Relaxed surfaces of Ta3Mo4Ti2 (I4/mmm)

Miller indices refer to the conventional cell with roughly a = 3.2 Å, c = 29.0 Å. A slab's termination, or an adsorbate's site, needn't be the most stable one. Unless it was free, the lattice is the bulk crystal's, which may come from another functional.

A (110) slab (16 Mo, 12 Ta and 8 Ti atoms), relaxed in RPBE:
36
Lattice="4.5915 0 0 -2.2958 14.5747 0 0 0 21.7873" pbc="T T F"
Ta 0 0 7.524
Mo 2.297 1.583 7.482
Mo 2.294 4.762 7.51
Mo 0.002 9.812 7.51
Mo -0.002 12.992 7.482
Ta 0 3.193 7.558
Ti -0.005 6.284 7.594
Ti 2.3 8.29 7.594
Ta 2.296 11.382 7.558
Ti 2.299 6.358 9.641
Ti -0.003 8.217 9.641
Ta 2.296 0 9.736
Mo 0.001 1.606 9.739
Ta 2.296 3.238 9.742
Ta 0 11.337 9.742
Mo 2.295 12.969 9.739
Mo 0.001 4.873 9.751
Mo 2.295 9.702 9.751
Mo 2.296 1.606 12.048
Ta 0 3.238 12.046
Mo 2.297 4.873 12.036
Mo -0.001 9.702 12.036
Ta 2.295 11.337 12.046
Mo -0.001 12.969 12.048
Ta 0 0 12.052
Ti 0.003 6.358 12.146
Ti 2.293 8.217 12.146
Ta 2.295 3.193 14.229
Ti 2.291 6.284 14.193
Ti 0.005 8.29 14.193
Ta 0 11.382 14.229
Ta 2.296 0 14.263
Mo 0.002 1.583 14.305
Mo -0.002 4.762 14.277
Mo 2.298 9.812 14.277
Mo 2.294 12.992 14.305

A (110) slab with CO added as an adsorbate (1 C, 32 Mo, 1 O, 24 Ta and 16 Ti atoms), relaxed in RPBE with the first 36 atoms held:
74
Lattice="9.183 0 0 -2.2958 14.5747 0 0 0 21.7873" pbc="T T F"
Mo 2.297 1.583 6.232
Mo 6.889 1.583 6.232
Mo -0.002 12.992 6.232
Mo 4.59 12.992 6.232
Ta 0 0 6.274
Ta 4.592 0 6.274
Ta 0 3.193 6.308
Ta 4.591 3.193 6.308
Mo 2.294 4.762 6.26
Mo 6.885 4.762 6.26
Ti -0.005 6.284 6.344
Ti 4.587 6.284 6.344
Ti 2.3 8.29 6.344
Ti 6.892 8.29 6.344
Mo 0.002 9.812 6.26
Mo 4.593 9.812 6.26
Ta 2.296 11.382 6.308
Ta 6.888 11.382 6.308
Ti 2.299 6.358 8.391
Ti 6.89 6.358 8.391
Ti -0.003 8.217 8.391
Ti 4.588 8.217 8.391
Ta 2.296 0 8.486
Ta 6.887 0 8.486
Mo 0.001 1.606 8.489
Mo 4.592 1.606 8.489
Ta 2.296 3.238 8.492
Ta 6.888 3.238 8.492
Mo 0.001 4.873 8.501
Mo 4.592 4.873 8.501
Mo 2.295 9.702 8.501
Mo 6.886 9.702 8.501
Ta 0 11.337 8.492
Ta 4.591 11.337 8.492
Mo 2.295 12.969 8.489
Mo 6.887 12.969 8.489
Ta 0.006 3.188 10.74
Ta 4.594 0.005 10.786
Ta 9.182 -0.001 10.795
Mo 2.31 1.6 10.789
Mo 6.877 1.602 10.788
Ta 4.588 3.268 10.778
Mo 2.278 4.879 10.822
Mo 6.906 4.878 10.823
Mo -0.001 9.723 10.767
Mo 4.592 9.695 10.775
Ta 2.301 11.344 10.786
Ta 6.885 11.343 10.784
Mo 0.002 12.971 10.787
Mo 4.589 12.965 10.783
Ti 4.591 6.357 10.921
Ti 2.287 8.227 10.915
Ti 6.886 8.222 10.879
Ti 0.033 6.354 11.036
Ti 4.613 8.293 12.93
Mo 4.596 1.575 13.048
Ta 2.387 3.166 12.981
Ta 6.793 3.157 12.977
Ti 6.97 6.322 13.014
Mo 2.359 9.895 13.03
Mo 6.848 9.866 13.026
Ta -0.006 11.431 12.962
Ta 4.592 11.401 12.973
Mo 2.306 13.018 13.049
Mo 6.881 13.022 13.043
Ta 0.014 14.57 13.011
Ta 4.583 14.562 13.007
Mo 0.016 1.559 13.058
Mo 0.011 4.441 13.074
Mo 4.591 4.793 13.066
Ti 2.163 6.332 13.117
Ti -0.031 8.479 13.087
C -0.058 6.399 13.566
O 0.808 7.194 14.382

A (110) slab with CO added as an adsorbate (1 C, 32 Mo, 1 O, 24 Ta and 16 Ti atoms), relaxed in RPBE with the first 36 atoms held:
74
Lattice="9.183 0 0 -2.2958 14.5747 0 0 0 21.7873" pbc="T T F"
Mo 2.297 1.583 6.232
Mo 6.889 1.583 6.232
Mo -0.002 12.992 6.232
Mo 4.59 12.992 6.232
Ta 0 0 6.274
Ta 4.592 0 6.274
Ta 0 3.193 6.308
Ta 4.591 3.193 6.308
Mo 2.294 4.762 6.26
Mo 6.885 4.762 6.26
Ti -0.005 6.284 6.344
Ti 4.587 6.284 6.344
Ti 2.3 8.29 6.344
Ti 6.892 8.29 6.344
Mo 0.002 9.812 6.26
Mo 4.593 9.812 6.26
Ta 2.296 11.382 6.308
Ta 6.888 11.382 6.308
Ti 2.299 6.358 8.391
Ti 6.89 6.358 8.391
Ti -0.003 8.217 8.391
Ti 4.588 8.217 8.391
Ta 2.296 0 8.486
Ta 6.887 0 8.486
Mo 0.001 1.606 8.489
Mo 4.592 1.606 8.489
Ta 2.296 3.238 8.492
Ta 6.888 3.238 8.492
Mo 0.001 4.873 8.501
Mo 4.592 4.873 8.501
Mo 2.295 9.702 8.501
Mo 6.886 9.702 8.501
Ta 0 11.337 8.492
Ta 4.591 11.337 8.492
Mo 2.295 12.969 8.489
Mo 6.887 12.969 8.489
Ta -0.005 3.187 10.74
Ta 4.595 0.005 10.785
Mo 2.307 1.602 10.79
Mo 6.874 1.598 10.787
Ta 4.598 3.266 10.778
Mo 2.277 4.88 10.824
Mo 6.908 4.876 10.821
Mo 0.001 9.722 10.768
Mo 4.588 9.694 10.775
Ta 2.298 11.341 10.779
Ta 6.88 11.344 10.79
Mo 0.005 12.97 10.787
Mo 4.588 12.962 10.783
Ta 6.883 14.571 10.796
Ti 4.592 6.357 10.922
Ti 2.296 8.217 10.873
Ti 6.893 8.229 10.919
Ti -0.036 6.353 11.034
Ti 4.572 8.293 12.931
Mo 4.593 1.572 13.048
Ta 2.391 3.161 12.974
Ta 6.798 3.158 12.982
Ti 2.211 6.32 13.015
Mo 2.334 9.866 13.021
Mo 6.822 9.889 13.031
Ta 0.018 11.428 12.959
Ta 4.578 11.401 12.974
Mo 2.301 13.021 13.048
Mo 6.877 13.014 13.043
Ta 0.006 14.57 13.005
Ta 4.586 14.559 13.012
Mo -0.016 1.559 13.057
Mo -0.012 4.443 13.073
Mo 4.597 4.79 13.063
Ti 7.019 6.329 13.119
Ti 0.026 8.476 13.087
C 0.057 6.397 13.575
O -0.811 7.195 14.386
